Relaxed surfaces of NPLa2 (R-3m)

Miller indices refer to the conventional cell with roughly a = 4.0 Å, c = 19.6 Å. A slab's termination, or an adsorbate's site, needn't be the most stable one. Unless it was free, the lattice is the bulk crystal's, which may come from another functional.

A (10-14) slab (12 La, 6 N and 6 P atoms), relaxed in r2SCAN with the first 8 atoms held:
24
Lattice="3.9926 0 0 0 8.0796 0 0 0 30.0622" pbc="T T F"
La 0 0.115 13.499
N 1.996 1.973 13.611
P 1.996 6.013 13.611
La 0 3.831 13.724
La 1.996 2.088 16.339
N 0 3.946 16.451
P 0 7.986 16.451
La 1.996 5.804 16.563
P 1.996 2.078 7.809
La 0 4.254 7.893
La 0 7.93 8.1
N 1.996 6.133 8.258
N 0 0.044 10.558
La 1.996 6.179 10.633
P 0 3.995 10.741
La 1.996 1.82 10.78
P 1.996 1.924 19.321
La 0 4.099 19.282
La 0 7.82 19.429
N 1.996 5.875 19.504
N 0 7.865 21.805
La 1.996 6.068 21.962
La 1.996 1.665 22.169
P 0 3.841 22.254

A (21-34) slab (18 La, 9 N and 9 P atoms), relaxed in r2SCAN:
36
Lattice="7.0242 0 0 2.2694 10.3167 0 0 0 25.8521" pbc="T T F"
P 3.55 1.453 7.675
La 2.139 4.36 7.941
La 7.415 9.291 8.039
N 8.459 6.679 8.474
La 5.877 2.51 9.046
P 4.609 5.141 8.979
La 3.253 7.751 9.361
N 9.041 10.155 9.394
N 1.088 3.556 9.889
La 2.103 1.139 10.114
La 7.04 6.079 10.228
P 5.846 8.805 10.355
P 4.603 2.108 11.558
La 3.292 4.758 11.738
La 8.335 9.827 11.725
N 2.501 7.227 11.845
N 1.135 0.523 12.926
P 5.781 5.681 12.926
La 4.456 8.383 12.901
La 7.107 2.98 12.951
N 2.038 4.136 14.007
La 3.228 1.536 14.127
La 8.271 6.604 14.114
P 6.96 9.254 14.294
P 5.717 2.557 15.498
La 4.523 5.284 15.624
La 2.436 10.223 15.739
N 3.451 7.807 15.963
N 2.522 1.207 16.458
La 1.286 3.612 16.492
La 5.686 8.853 16.806
P 6.954 6.222 16.873
N 3.104 4.684 17.378
La 4.148 2.072 17.813
La 2.4 7.002 17.912
P 8.013 9.91 18.177

A (10-17) slab (28 La, 14 N and 14 P atoms), relaxed in r2SCAN with the first 26 atoms held:
56
Lattice="7.9851 0 0 -1.9963 10.4459 0 0 0 31.0141" pbc="T T F"
N 0 5.341 12.213
N 3.993 5.341 12.213
La 1.996 3.522 12.61
La 5.989 3.522 12.61
P 0 1.453 13.311
P 3.993 1.453 13.311
La 0 9.83 14.012
La 3.993 9.83 14.012
N 1.996 8.012 14.409
N 5.989 8.012 14.409
La 0 6.193 14.806
La 3.993 6.193 14.806
P 1.996 4.124 15.507
P 5.989 4.124 15.507
La 0 2.055 16.208
La 3.993 2.055 16.208
N 1.996 0.236 16.605
N 5.989 0.236 16.605
La 1.996 8.863 17.002
La 5.989 8.863 17.002
P 0 6.794 17.703
P 3.993 6.794 17.703
La 1.996 4.726 18.404
La 5.989 4.726 18.404
N 0 2.907 18.801
N 3.993 2.907 18.801
La -0.198 8.48 8.31
La 4.176 8.46 8.308
N 5.966 9.83 8.363
P 5.999 6.396 8.827
P 1.941 6.474 8.837
La 0.071 4.427 9.724
La 3.962 4.442 9.683
La -0.001 0.77 10.255
N 5.717 2.792 10.32
N 2.017 2.964 10.268
La 4.044 1.023 10.542
P 3.949 9.242 11.061
P 0.025 9.252 11.065
La 1.997 7.149 11.762
La 5.988 7.125 11.84
La 1.997 1.123 19.174
La 5.988 1.099 19.252
P 5.963 9.442 19.949
P 2.04 9.452 19.953
La 3.941 7.224 20.472
N 5.968 5.283 20.746
N 2.268 5.456 20.694
La 0.001 7.478 20.759
La -0.071 3.821 21.29
La 4.023 3.806 21.331
P 6.045 1.773 22.177
P 1.986 1.852 22.187
N 0.022 8.864 22.651
La -1.798 10.214 22.704
La 1.813 10.234 22.706
